Relaxed structures from a DFT study of the reaction SiH2Cl2(g) + H* → SiH2Cl* + HCl(g) (exchange with a surface group; the two bonds swap partners) at a surface Si atom at a step's edge on H-covered 4H-SiC(000-1) with bilayer steps

They can include metastable forms and reference structures, such as a clean host or a free molecule. Learned potentials proposed many of the starting structures, and made any amorphous part.

A slab (C80Cl2H74Si81), relaxed in r2SCAN+rVV10 with the first 96 atoms held:
237
Lattice="12.2996 0 0 0 21.3035 0 0 0 25" pbc="T T F"
H 0 0 6
H 3.075 0 6
H 6.15 0 6
H 9.225 0 6
H 1.537 2.663 6
H 4.612 2.663 6
H 7.687 2.663 6
H 10.762 2.663 6
H 0 5.326 6
H 3.075 5.326 6
H 6.15 5.326 6
H 9.225 5.326 6
H 1.537 7.989 6
H 4.612 7.989 6
H 7.687 7.989 6
H 10.762 7.989 6
H 0 10.652 6
H 3.075 10.652 6
H 6.15 10.652 6
H 9.225 10.652 6
H 1.537 13.315 6
H 4.612 13.315 6
H 7.687 13.315 6
H 10.762 13.315 6
H 0 15.978 6
H 3.075 15.978 6
H 6.15 15.978 6
H 9.225 15.978 6
H 1.537 18.641 6
H 4.612 18.641 6
H 7.687 18.641 6
H 10.762 18.641 6
Si 0 0 7.49
Si 3.075 0 7.49
Si 6.15 0 7.49
Si 9.225 0 7.49
Si 1.537 2.663 7.49
Si 4.612 2.663 7.49
Si 7.687 2.663 7.49
Si 10.762 2.663 7.49
Si 0 5.326 7.49
Si 3.075 5.326 7.49
Si 6.15 5.326 7.49
Si 9.225 5.326 7.49
Si 1.537 7.989 7.49
Si 4.612 7.989 7.49
Si 7.687 7.989 7.49
Si 10.762 7.989 7.49
Si 0 10.652 7.49
Si 3.075 10.652 7.49
Si 6.15 10.652 7.49
Si 9.225 10.652 7.49
Si 1.537 13.315 7.49
Si 4.612 13.315 7.49
Si 7.687 13.315 7.49
Si 10.762 13.315 7.49
Si 0 15.978 7.49
Si 3.075 15.978 7.49
Si 6.15 15.978 7.49
Si 9.225 15.978 7.49
Si 1.537 18.641 7.49
Si 4.612 18.641 7.49
Si 7.687 18.641 7.49
Si 10.762 18.641 7.49
C 0 1.775 8.117
C 3.075 1.775 8.117
C 6.15 1.775 8.117
C 9.225 1.775 8.117
C 1.537 4.438 8.117
C 4.612 4.438 8.117
C 7.687 4.438 8.117
C 10.762 4.438 8.117
C 0 7.101 8.117
C 3.075 7.101 8.117
C 6.15 7.101 8.117
C 9.225 7.101 8.117
C 1.537 9.764 8.117
C 4.612 9.764 8.117
C 7.687 9.764 8.117
C 10.762 9.764 8.117
C 0 12.427 8.117
C 3.075 12.427 8.117
C 6.15 12.427 8.117
C 9.225 12.427 8.117
C 1.537 15.09 8.117
C 4.612 15.09 8.117
C 7.687 15.09 8.117
C 10.762 15.09 8.117
C 0 17.753 8.117
C 3.075 17.753 8.117
C 6.15 17.753 8.117
C 9.225 17.753 8.117
C 1.537 20.416 8.117
C 4.612 20.416 8.117
C 7.687 20.416 8.117
C 10.762 20.416 8.117
Si 0 1.779 10.003
Si 3.075 1.779 10.003
Si 6.15 1.778 10.001
Si 9.224 1.778 10.003
Si 1.538 4.441 9.999
Si 4.611 4.441 9.999
Si 7.688 4.441 9.999
Si 10.762 4.441 9.999
Si 0 7.103 10
Si 3.075 7.103 10
Si 6.149 7.104 9.998
Si 9.226 7.104 9.998
Si 1.538 9.76 10
Si 4.612 9.761 10
Si 7.687 9.761 10
Si 10.763 9.76 10
Si 0 12.422 9.999
Si 3.075 12.422 9.999
Si 6.149 12.422 9.999
Si 9.225 12.422 9.999
Si 1.537 15.089 10.008
Si 4.612 15.089 10.008
Si 7.687 15.089 10.008
Si 10.762 15.089 10.008
Si 0 17.747 10.014
Si 3.075 17.747 10.014
Si 6.15 17.747 10.014
Si 9.225 17.747 10.014
Si 1.538 20.422 9.986
Si 4.613 20.423 9.987
Si 7.687 20.423 9.986
Si 10.762 20.423 9.986
C 1.538 0.889 10.591
C 4.613 0.889 10.592
C 7.687 0.888 10.59
C 10.762 0.889 10.591
C 0 3.555 10.591
C 3.074 3.554 10.591
C 6.149 3.554 10.586
C 9.224 3.554 10.593
C 1.538 6.216 10.583
C 4.613 6.217 10.582
C 7.688 6.218 10.578
C 10.762 6.216 10.583
C 0 8.873 10.632
C 3.075 8.874 10.632
C 6.15 8.874 10.633
C 9.224 8.874 10.632
C 1.538 11.532 10.63
C 4.612 11.532 10.63
C 7.687 11.533 10.63
C 10.762 11.532 10.63
C 0 14.194 10.628
C 3.075 14.194 10.629
C 6.15 14.194 10.629
C 9.225 14.194 10.629
C 0 19.537 10.568
C 3.075 19.537 10.567
C 6.15 19.537 10.568
C 9.225 19.537 10.567
C 1.537 16.866 10.664
C 4.613 16.866 10.664
C 7.687 16.866 10.664
C 10.762 16.866 10.664
H 1.538 0.883 11.692
H 4.616 0.887 11.693
H 7.685 0.886 11.69
H 10.761 0.884 11.692
H 6.141 3.543 11.686
H 0.001 3.558 11.693
H 3.077 3.557 11.692
H 9.223 3.553 11.694
H 1.539 6.199 11.683
H 4.612 6.2 11.682
H 7.69 6.213 11.677
H 10.762 6.2 11.682
H 0 19.584 11.662
H 3.075 19.585 11.661
H 6.15 19.585 11.662
H 9.224 19.585 11.661
Si 0 8.867 12.513
Si 3.075 8.866 12.513
Si 6.15 8.869 12.512
Si 9.224 8.869 12.512
Si 1.537 11.515 12.52
Si 4.612 11.516 12.521
Si 7.687 11.517 12.52
Si 10.762 11.516 12.52
Si 0 14.172 12.516
Si 3.075 14.173 12.517
Si 6.15 14.173 12.517
Si 9.225 14.173 12.517
Si 1.537 16.842 12.565
Si 4.612 16.842 12.565
Si 7.687 16.843 12.565
Si 10.762 16.842 12.564
H -0.001 7.465 13.039
H 3.076 7.464 13.038
H 6.152 7.466 13.041
H 9.22 7.465 13.04
C 1.537 9.735 13.122
C 4.612 9.734 13.122
C 7.687 9.736 13.122
C 10.762 9.734 13.121
C 0 12.396 13.117
C 3.075 12.396 13.117
C 6.15 12.397 13.117
C 9.225 12.397 13.117
C 1.537 15.049 13.115
C 4.612 15.049 13.115
C 7.687 15.049 13.115
C 10.762 15.049 13.115
C 0 17.599 13.313
C 3.075 17.599 13.313
C 6.15 17.6 13.313
C 9.225 17.6 13.313
H 0 18.69 13.3
H 3.075 18.69 13.299
H 6.149 18.691 13.299
H 9.225 18.69 13.3
H 7.429 5.105 13.51
Cl 4.677 4.566 14.181
H 1.538 9.737 14.221
H 4.611 9.737 14.221
H 7.687 9.74 14.221
H 10.762 9.738 14.221
H 0 12.404 14.217
H 3.075 12.405 14.218
H 6.15 12.405 14.218
H 9.224 12.405 14.218
H 1.537 15.037 14.216
H 4.612 15.038 14.216
H 7.688 15.038 14.216
H 10.762 15.037 14.216
Cl 7.191 2.368 14.339
H 0 17.3 14.37
H 3.074 17.3 14.37
H 6.149 17.302 14.37
H 9.225 17.301 14.37
Si 6.678 4.343 14.519
H 6.966 4.77 15.898

A slab (C80Cl2H74Si81), relaxed in r2SCAN+rVV10 with the first 96 atoms held:
237
Lattice="12.2996 0 0 0 21.3035 0 0 0 25" pbc="T T F"
H 0 0 6
H 3.075 0 6
H 6.15 0 6
H 9.225 0 6
H 1.537 2.663 6
H 4.612 2.663 6
H 7.687 2.663 6
H 10.762 2.663 6
H 0 5.326 6
H 3.075 5.326 6
H 6.15 5.326 6
H 9.225 5.326 6
H 1.537 7.989 6
H 4.612 7.989 6
H 7.687 7.989 6
H 10.762 7.989 6
H 0 10.652 6
H 3.075 10.652 6
H 6.15 10.652 6
H 9.225 10.652 6
H 1.537 13.315 6
H 4.612 13.315 6
H 7.687 13.315 6
H 10.762 13.315 6
H 0 15.978 6
H 3.075 15.978 6
H 6.15 15.978 6
H 9.225 15.978 6
H 1.537 18.641 6
H 4.612 18.641 6
H 7.687 18.641 6
H 10.762 18.641 6
Si 0 0 7.49
Si 3.075 0 7.49
Si 6.15 0 7.49
Si 9.225 0 7.49
Si 1.537 2.663 7.49
Si 4.612 2.663 7.49
Si 7.687 2.663 7.49
Si 10.762 2.663 7.49
Si 0 5.326 7.49
Si 3.075 5.326 7.49
Si 6.15 5.326 7.49
Si 9.225 5.326 7.49
Si 1.537 7.989 7.49
Si 4.612 7.989 7.49
Si 7.687 7.989 7.49
Si 10.762 7.989 7.49
Si 0 10.652 7.49
Si 3.075 10.652 7.49
Si 6.15 10.652 7.49
Si 9.225 10.652 7.49
Si 1.537 13.315 7.49
Si 4.612 13.315 7.49
Si 7.687 13.315 7.49
Si 10.762 13.315 7.49
Si 0 15.978 7.49
Si 3.075 15.978 7.49
Si 6.15 15.978 7.49
Si 9.225 15.978 7.49
Si 1.537 18.641 7.49
Si 4.612 18.641 7.49
Si 7.687 18.641 7.49
Si 10.762 18.641 7.49
C 0 1.775 8.117
C 3.075 1.775 8.117
C 6.15 1.775 8.117
C 9.225 1.775 8.117
C 1.537 4.438 8.117
C 4.612 4.438 8.117
C 7.687 4.438 8.117
C 10.762 4.438 8.117
C 0 7.101 8.117
C 3.075 7.101 8.117
C 6.15 7.101 8.117
C 9.225 7.101 8.117
C 1.537 9.764 8.117
C 4.612 9.764 8.117
C 7.687 9.764 8.117
C 10.762 9.764 8.117
C 0 12.427 8.117
C 3.075 12.427 8.117
C 6.15 12.427 8.117
C 9.225 12.427 8.117
C 1.537 15.09 8.117
C 4.612 15.09 8.117
C 7.687 15.09 8.117
C 10.762 15.09 8.117
C 0 17.753 8.117
C 3.075 17.753 8.117
C 6.15 17.753 8.117
C 9.225 17.753 8.117
C 1.537 20.416 8.117
C 4.612 20.416 8.117
C 7.687 20.416 8.117
C 10.762 20.416 8.117
Si 0 1.779 10.002
Si 3.075 1.779 10.003
Si 6.15 1.779 10.002
Si 9.224 1.779 10.003
Si 1.538 4.441 9.999
Si 4.612 4.441 10
Si 7.687 4.441 9.999
Si 10.762 4.441 9.999
Si 0.001 7.103 10
Si 3.075 7.103 9.999
Si 6.149 7.104 9.997
Si 9.226 7.104 9.997
Si 1.537 9.76 10
Si 4.611 9.761 9.999
Si 7.688 9.761 9.999
Si 10.763 9.76 10
Si 0 12.422 9.999
Si 3.075 12.422 9.999
Si 6.149 12.422 9.999
Si 9.225 12.422 9.999
Si 1.537 15.089 10.008
Si 4.612 15.088 10.008
Si 7.687 15.088 10.008
Si 10.762 15.088 10.008
Si 0 17.747 10.014
Si 3.075 17.746 10.014
Si 6.15 17.747 10.014
Si 9.225 17.747 10.014
Si 1.538 20.422 9.986
Si 4.613 20.423 9.986
Si 7.687 20.422 9.986
Si 10.762 20.422 9.986
C 1.538 0.889 10.591
C 4.612 0.889 10.591
C 7.687 0.889 10.591
C 10.762 0.889 10.591
C 0 3.555 10.591
C 3.075 3.555 10.592
C 6.15 3.554 10.59
C 9.225 3.555 10.592
C 1.538 6.216 10.583
C 4.613 6.217 10.582
C 7.688 6.219 10.576
C 10.762 6.216 10.583
C 0 8.873 10.632
C 3.075 8.874 10.632
C 6.15 8.874 10.632
C 9.224 8.873 10.633
C 1.537 11.532 10.63
C 4.612 11.532 10.631
C 7.687 11.532 10.63
C 10.762 11.532 10.63
C 0 14.194 10.628
C 3.075 14.194 10.629
C 6.15 14.194 10.629
C 9.225 14.194 10.629
C 0 19.537 10.568
C 3.075 19.537 10.567
C 6.15 19.537 10.568
C 9.225 19.537 10.567
C 1.537 16.866 10.664
C 4.613 16.866 10.664
C 7.687 16.866 10.664
C 10.762 16.866 10.664
H 1.538 0.883 11.692
H 4.613 0.885 11.693
H 7.686 0.884 11.693
H 10.762 0.884 11.692
H 0.001 3.558 11.693
H 3.077 3.557 11.693
H 6.141 3.552 11.691
H 9.226 3.555 11.694
H 1.539 6.199 11.683
H 4.61 6.2 11.681
H 7.692 6.215 11.675
H 10.762 6.2 11.682
H 0 19.584 11.662
H 3.075 19.584 11.661
H 6.15 19.584 11.662
H 9.225 19.584 11.661
Si 0 8.866 12.513
Si 3.074 8.865 12.512
Si 6.149 8.871 12.509
Si 9.224 8.868 12.512
Si 1.537 11.514 12.52
Si 4.612 11.515 12.521
Si 7.687 11.516 12.52
Si 10.762 11.515 12.52
Si 0 14.172 12.517
Si 3.075 14.172 12.517
Si 6.15 14.172 12.517
Si 9.224 14.172 12.517
Si 1.537 16.841 12.565
Si 4.612 16.841 12.565
Si 7.687 16.842 12.565
Si 10.762 16.841 12.565
H -0.001 7.464 13.038
H 3.074 7.463 13.036
H 6.153 7.463 13.033
H 9.218 7.464 13.041
C 1.537 9.734 13.122
C 4.612 9.732 13.122
C 7.686 9.734 13.122
C 10.762 9.733 13.122
C 0 12.395 13.117
C 3.075 12.395 13.117
C 6.149 12.396 13.117
C 9.224 12.396 13.117
C 1.537 15.048 13.115
C 4.612 15.048 13.115
C 7.687 15.048 13.115
C 10.762 15.048 13.115
C 0 17.599 13.313
C 3.075 17.598 13.313
C 6.15 17.599 13.313
C 9.225 17.599 13.313
H 0 18.689 13.301
H 3.075 18.689 13.299
H 6.149 18.69 13.299
H 9.224 18.69 13.3
H 7.47 5.017 13.426
Cl 4.708 4.712 14.189
H 1.538 9.736 14.221
H 4.612 9.735 14.222
H 7.685 9.739 14.221
H 10.762 9.736 14.221
H 0 12.404 14.217
H 3.074 12.404 14.218
H 6.15 12.404 14.218
H 9.224 12.404 14.218
H 1.537 15.037 14.216
H 4.612 15.037 14.216
H 7.688 15.037 14.216
H 10.762 15.037 14.216
H 0 17.299 14.37
H 3.074 17.3 14.37
H 6.149 17.301 14.37
H 9.225 17.3 14.37
Si 6.673 5.016 14.663
H 6.792 6.257 15.446
Cl 7.331 3.46 15.819

A slab (C80Cl2H74Si81), relaxed in r2SCAN+rVV10 with the first 96 atoms held:
237
Lattice="12.2996 0 0 0 21.3035 0 0 0 25" pbc="T T F"
H 0 0 6
H 3.075 0 6
H 6.15 0 6
H 9.225 0 6
H 1.537 2.663 6
H 4.612 2.663 6
H 7.687 2.663 6
H 10.762 2.663 6
H 0 5.326 6
H 3.075 5.326 6
H 6.15 5.326 6
H 9.225 5.326 6
H 1.537 7.989 6
H 4.612 7.989 6
H 7.687 7.989 6
H 10.762 7.989 6
H 0 10.652 6
H 3.075 10.652 6
H 6.15 10.652 6
H 9.225 10.652 6
H 1.537 13.315 6
H 4.612 13.315 6
H 7.687 13.315 6
H 10.762 13.315 6
H 0 15.978 6
H 3.075 15.978 6
H 6.15 15.978 6
H 9.225 15.978 6
H 1.537 18.641 6
H 4.612 18.641 6
H 7.687 18.641 6
H 10.762 18.641 6
Si 0 0 7.49
Si 3.075 0 7.49
Si 6.15 0 7.49
Si 9.225 0 7.49
Si 1.537 2.663 7.49
Si 4.612 2.663 7.49
Si 7.687 2.663 7.49
Si 10.762 2.663 7.49
Si 0 5.326 7.49
Si 3.075 5.326 7.49
Si 6.15 5.326 7.49
Si 9.225 5.326 7.49
Si 1.537 7.989 7.49
Si 4.612 7.989 7.49
Si 7.687 7.989 7.49
Si 10.762 7.989 7.49
Si 0 10.652 7.49
Si 3.075 10.652 7.49
Si 6.15 10.652 7.49
Si 9.225 10.652 7.49
Si 1.537 13.315 7.49
Si 4.612 13.315 7.49
Si 7.687 13.315 7.49
Si 10.762 13.315 7.49
Si 0 15.978 7.49
Si 3.075 15.978 7.49
Si 6.15 15.978 7.49
Si 9.225 15.978 7.49
Si 1.537 18.641 7.49
Si 4.612 18.641 7.49
Si 7.687 18.641 7.49
Si 10.762 18.641 7.49
C 0 1.775 8.117
C 3.075 1.775 8.117
C 6.15 1.775 8.117
C 9.225 1.775 8.117
C 1.537 4.438 8.117
C 4.612 4.438 8.117
C 7.687 4.438 8.117
C 10.762 4.438 8.117
C 0 7.101 8.117
C 3.075 7.101 8.117
C 6.15 7.101 8.117
C 9.225 7.101 8.117
C 1.537 9.764 8.117
C 4.612 9.764 8.117
C 7.687 9.764 8.117
C 10.762 9.764 8.117
C 0 12.427 8.117
C 3.075 12.427 8.117
C 6.15 12.427 8.117
C 9.225 12.427 8.117
C 1.537 15.09 8.117
C 4.612 15.09 8.117
C 7.687 15.09 8.117
C 10.762 15.09 8.117
C 0 17.753 8.117
C 3.075 17.753 8.117
C 6.15 17.753 8.117
C 9.225 17.753 8.117
C 1.537 20.416 8.117
C 4.612 20.416 8.117
C 7.687 20.416 8.117
C 10.762 20.416 8.117
Si 0 1.779 10.002
Si 3.075 1.779 10.003
Si 6.15 1.779 10.002
Si 9.224 1.779 10.003
Si 1.538 4.441 9.999
Si 4.613 4.441 9.998
Si 7.687 4.441 10
Si 10.762 4.441 9.999
Si 0 7.103 10
Si 3.076 7.103 10.001
Si 6.15 7.103 10
Si 9.225 7.103 9.999
Si 1.538 9.76 10
Si 4.611 9.761 9.999
Si 7.688 9.761 9.998
Si 10.763 9.76 9.999
Si 0 12.421 9.999
Si 3.075 12.422 9.999
Si 6.149 12.422 9.999
Si 9.225 12.422 9.998
Si 1.538 15.088 10.008
Si 4.612 15.088 10.008
Si 7.687 15.088 10.008
Si 10.762 15.088 10.008
Si 0 17.747 10.014
Si 3.075 17.746 10.014
Si 6.15 17.747 10.014
Si 9.224 17.747 10.014
Si 1.538 20.422 9.986
Si 4.613 20.422 9.986
Si 7.687 20.423 9.986
Si 10.762 20.423 9.986
C 1.538 0.889 10.591
C 4.612 0.889 10.591
C 7.687 0.889 10.591
C 10.762 0.889 10.591
C 0 3.555 10.591
C 3.075 3.555 10.591
C 6.149 3.554 10.589
C 9.224 3.555 10.592
C 1.538 6.216 10.583
C 4.613 6.216 10.584
C 7.688 6.217 10.582
C 10.762 6.216 10.583
C 0 8.873 10.632
C 3.075 8.874 10.632
C 6.15 8.876 10.628
C 9.224 8.874 10.631
C 1.538 11.532 10.63
C 4.612 11.533 10.631
C 7.687 11.533 10.63
C 10.762 11.532 10.63
C 0 14.194 10.628
C 3.075 14.194 10.629
C 6.15 14.194 10.629
C 9.225 14.194 10.629
C 0 19.537 10.567
C 3.075 19.536 10.567
C 6.15 19.537 10.567
C 9.225 19.537 10.567
C 1.537 16.866 10.664
C 4.613 16.866 10.664
C 7.687 16.866 10.664
C 10.762 16.866 10.664
H 1.538 0.883 11.692
H 4.613 0.884 11.692
H 7.686 0.885 11.692
H 10.762 0.884 11.692
H 0 3.558 11.693
H 3.077 3.559 11.693
H 6.144 3.557 11.689
H 9.224 3.559 11.694
H 1.538 6.199 11.682
H 4.615 6.196 11.684
H 7.687 6.199 11.681
H 10.762 6.199 11.682
H 0 19.584 11.661
H 3.075 19.584 11.661
H 6.15 19.584 11.661
H 9.225 19.584 11.661
Si 0.001 8.867 12.513
Si 3.075 8.865 12.513
Si 6.149 8.872 12.506
Si 9.225 8.868 12.51
Si 1.538 11.514 12.52
Si 4.612 11.514 12.521
Si 7.687 11.516 12.519
Si 10.762 11.515 12.52
Si 0 14.172 12.516
Si 3.075 14.172 12.517
Si 6.15 14.172 12.517
Si 9.225 14.172 12.517
Si 1.537 16.841 12.564
Si 4.612 16.841 12.565
Si 7.687 16.842 12.564
Si 10.762 16.841 12.564
H -0.001 7.465 13.039
H 3.074 7.462 13.035
H 6.154 7.463 13.014
H 9.226 7.464 13.032
C 1.538 9.734 13.122
C 4.613 9.732 13.122
C 7.687 9.734 13.121
C 10.762 9.734 13.121
C 0 12.396 13.117
C 3.075 12.396 13.118
C 6.15 12.396 13.117
C 9.225 12.396 13.117
C 1.537 15.048 13.115
C 4.612 15.048 13.115
C 7.687 15.048 13.115
C 10.762 15.048 13.115
C 0 17.599 13.313
C 3.075 17.599 13.313
C 6.15 17.599 13.313
C 9.225 17.599 13.313
H 0 18.689 13.301
H 3.075 18.689 13.3
H 6.15 18.69 13.3
H 9.225 18.689 13.3
Cl 7.121 4.713 14.181
H 1.539 9.736 14.221
H 4.615 9.73 14.221
H 7.684 9.746 14.22
H 10.762 9.738 14.221
H 0 12.404 14.217
H 3.075 12.404 14.218
H 6.151 12.403 14.218
H 9.224 12.404 14.218
H 1.537 15.037 14.216
H 4.612 15.037 14.216
H 7.688 15.037 14.216
H 10.762 15.037 14.216
H 0 17.299 14.37
H 3.075 17.299 14.37
H 6.149 17.3 14.37
H 9.225 17.299 14.37
H 7.719 7.367 15.14
Si 6.957 6.19 15.584
Cl 5 6.716 15.839
H 7.451 5.647 16.862

A slab (C80ClH73Si81), relaxed in r2SCAN+rVV10 with the first 96 atoms held:
235
Lattice="12.2996 0 0 0 21.3035 0 0 0 25" pbc="T T F"
H 0 0 6
H 3.075 0 6
H 6.15 0 6
H 9.225 0 6
H 1.537 2.663 6
H 4.612 2.663 6
H 7.687 2.663 6
H 10.762 2.663 6
H 0 5.326 6
H 3.075 5.326 6
H 6.15 5.326 6
H 9.225 5.326 6
H 1.537 7.989 6
H 4.612 7.989 6
H 7.687 7.989 6
H 10.762 7.989 6
H 0 10.652 6
H 3.075 10.652 6
H 6.15 10.652 6
H 9.225 10.652 6
H 1.537 13.315 6
H 4.612 13.315 6
H 7.687 13.315 6
H 10.762 13.315 6
H 0 15.978 6
H 3.075 15.978 6
H 6.15 15.978 6
H 9.225 15.978 6
H 1.537 18.641 6
H 4.612 18.641 6
H 7.687 18.641 6
H 10.762 18.641 6
Si 0 0 7.49
Si 3.075 0 7.49
Si 6.15 0 7.49
Si 9.225 0 7.49
Si 1.537 2.663 7.49
Si 4.612 2.663 7.49
Si 7.687 2.663 7.49
Si 10.762 2.663 7.49
Si 0 5.326 7.49
Si 3.075 5.326 7.49
Si 6.15 5.326 7.49
Si 9.225 5.326 7.49
Si 1.537 7.989 7.49
Si 4.612 7.989 7.49
Si 7.687 7.989 7.49
Si 10.762 7.989 7.49
Si 0 10.652 7.49
Si 3.075 10.652 7.49
Si 6.15 10.652 7.49
Si 9.225 10.652 7.49
Si 1.537 13.315 7.49
Si 4.612 13.315 7.49
Si 7.687 13.315 7.49
Si 10.762 13.315 7.49
Si 0 15.978 7.49
Si 3.075 15.978 7.49
Si 6.15 15.978 7.49
Si 9.225 15.978 7.49
Si 1.537 18.641 7.49
Si 4.612 18.641 7.49
Si 7.687 18.641 7.49
Si 10.762 18.641 7.49
C 0 1.775 8.117
C 3.075 1.775 8.117
C 6.15 1.775 8.117
C 9.225 1.775 8.117
C 1.537 4.438 8.117
C 4.612 4.438 8.117
C 7.687 4.438 8.117
C 10.762 4.438 8.117
C 0 7.101 8.117
C 3.075 7.101 8.117
C 6.15 7.101 8.117
C 9.225 7.101 8.117
C 1.537 9.764 8.117
C 4.612 9.764 8.117
C 7.687 9.764 8.117
C 10.762 9.764 8.117
C 0 12.427 8.117
C 3.075 12.427 8.117
C 6.15 12.427 8.117
C 9.225 12.427 8.117
C 1.537 15.09 8.117
C 4.612 15.09 8.117
C 7.687 15.09 8.117
C 10.762 15.09 8.117
C 0 17.753 8.117
C 3.075 17.753 8.117
C 6.15 17.753 8.117
C 9.225 17.753 8.117
C 1.537 20.416 8.117
C 4.612 20.416 8.117
C 7.687 20.416 8.117
C 10.762 20.416 8.117
Si 0 1.779 10.002
Si 3.075 1.779 10.003
Si 6.15 1.779 10.003
Si 9.225 1.779 10.002
Si 1.537 4.441 9.999
Si 4.611 4.438 9.997
Si 7.689 4.438 9.996
Si 10.762 4.441 9.999
Si 0 7.104 10
Si 3.072 7.106 9.997
Si 6.15 7.1 9.999
Si 9.228 7.105 9.997
Si 1.536 9.763 9.999
Si 4.611 9.759 10.004
Si 7.688 9.759 10.004
Si 10.763 9.763 9.999
Si 0 12.424 9.999
Si 3.075 12.423 9.999
Si 6.149 12.423 9.998
Si 9.225 12.422 9.999
Si 1.538 15.09 10.008
Si 4.612 15.089 10.008
Si 7.687 15.089 10.008
Si 10.762 15.089 10.008
Si 0 17.747 10.014
Si 3.075 17.747 10.014
Si 6.15 17.747 10.014
Si 9.225 17.747 10.014
Si 1.538 20.422 9.986
Si 4.612 20.422 9.986
Si 7.687 20.422 9.986
Si 10.762 20.422 9.986
C 1.537 0.889 10.591
C 4.612 0.889 10.591
C 7.687 0.889 10.591
C 10.762 0.889 10.591
C 0 3.555 10.591
C 3.074 3.555 10.592
C 6.15 3.556 10.592
C 9.225 3.554 10.591
C 1.537 6.217 10.583
C 4.61 6.215 10.576
C 7.69 6.215 10.575
C 10.762 6.216 10.583
C 0 8.875 10.632
C 3.073 8.875 10.631
C 6.15 8.862 10.648
C 9.226 8.875 10.631
C 1.537 11.534 10.63
C 4.613 11.532 10.63
C 7.686 11.532 10.63
C 10.762 11.534 10.63
C 0 14.196 10.628
C 3.075 14.195 10.629
C 6.15 14.195 10.629
C 9.224 14.195 10.628
C 0 19.537 10.567
C 3.075 19.537 10.567
C 6.15 19.537 10.567
C 9.225 19.537 10.567
C 1.537 16.867 10.664
C 4.613 16.867 10.664
C 7.687 16.867 10.664
C 10.762 16.867 10.663
H 1.537 0.883 11.692
H 4.612 0.883 11.692
H 7.687 0.884 11.692
H 10.762 0.884 11.692
H 0 3.558 11.692
H 3.076 3.559 11.693
H 6.15 3.559 11.693
H 9.224 3.558 11.693
H 1.538 6.201 11.682
H 4.581 6.191 11.674
H 7.719 6.191 11.672
H 10.761 6.201 11.682
H 0 19.584 11.661
H 3.075 19.584 11.661
H 6.15 19.584 11.661
H 9.225 19.584 11.661
Si 0 8.872 12.513
Si 3.067 8.876 12.511
Si 6.15 8.866 12.538
Si 9.231 8.876 12.511
Si 1.536 11.521 12.52
Si 4.612 11.521 12.52
Si 7.687 11.521 12.519
Si 10.763 11.521 12.521
Si 0 14.177 12.516
Si 3.075 14.176 12.517
Si 6.15 14.175 12.518
Si 9.225 14.176 12.517
Si 1.537 16.845 12.565
Si 4.612 16.844 12.565
Si 7.687 16.845 12.565
Si 10.762 16.845 12.564
H 0 7.47 13.038
H 3.059 7.474 13.03
H 9.236 7.474 13.033
C 1.534 9.743 13.121
C 4.604 9.742 13.125
C 7.695 9.744 13.125
C 10.765 9.742 13.121
C 0 12.402 13.116
C 3.074 12.401 13.116
C 6.15 12.399 13.117
C 9.225 12.401 13.116
C 1.537 15.053 13.114
C 4.612 15.051 13.115
C 7.687 15.052 13.115
C 10.762 15.053 13.114
C 0 17.603 13.313
C 3.075 17.602 13.313
C 6.15 17.602 13.313
C 9.224 17.602 13.313
H 0 18.693 13.303
H 3.076 18.692 13.302
H 6.149 18.693 13.302
H 9.224 18.693 13.303
H 4.942 5.998 13.791
H 7.321 5.954 13.754
Si 6.149 6.862 13.835
H 1.538 9.742 14.22
H 4.596 9.75 14.225
H 10.762 9.741 14.22
H 7.703 9.751 14.223
H 0 12.409 14.217
H 3.076 12.407 14.217
H 6.15 12.404 14.217
H 9.223 12.407 14.217
H 1.537 15.04 14.215
H 4.612 15.04 14.216
H 7.688 15.04 14.216
H 10.762 15.04 14.215
H 0 17.3 14.369
H 3.074 17.301 14.369
H 6.15 17.302 14.37
H 9.225 17.301 14.369
Cl 6.19 7.633 15.779
